Relaxed structures: TaNbRu3

The Nb and Ta atoms of TaNbRu3 were arranged in different patterns on the sites that they share. All patterns used one cell of 10 atoms with 4 of these sites, and the atoms and the lattice relaxed.

TaNbRu3 (Cmmm), relaxed in PBEsol (GPAW):
{"group": "Cmmm", "cell": {"a": 4.468, "b": 15.352, "c": 4.469}, "sites": [["Nb", "4i", 0, 0.3928, 0], ["Ru", "2a", 0, 0, 0], ["Ru", "2c", 0, 0.5, 0.5], ["Ru", "4i", 0, 0.1899, 0], ["Ru", "4j", 0, 0.3099, 0.5], ["Ta", "4j", 0, 0.1053, 0.5]]}

TaNbRu3 (I4mm), relaxed in r2SCAN (VASP):
{"group": "I4mm", "cell": {"a": 3.175, "c": 15.537}, "sites": [["Nb", "2a", 0, 0, 0.3928], ["Ru", "2a", 0, 0, 0], ["Ru", "2a", 0, 0, 0.1898], ["Ru", "2a", 0, 0, 0.8116], ["Ta", "2a", 0, 0, 0.6051]]}

TaNbRu3 (I4mm), relaxed in PBEsol (GPAW):
{"group": "I4mm", "cell": {"a": 3.159, "c": 15.353}, "sites": [["Nb", "2a", 0, 0, 0.3925], ["Ru", "2a", 0, 0, 0.1909], ["Ru", "2a", 0, 0, 0.811], ["Ru", "2a", 0, 0, 0.9998], ["Ta", "2a", 0, 0, 0.6051]]}
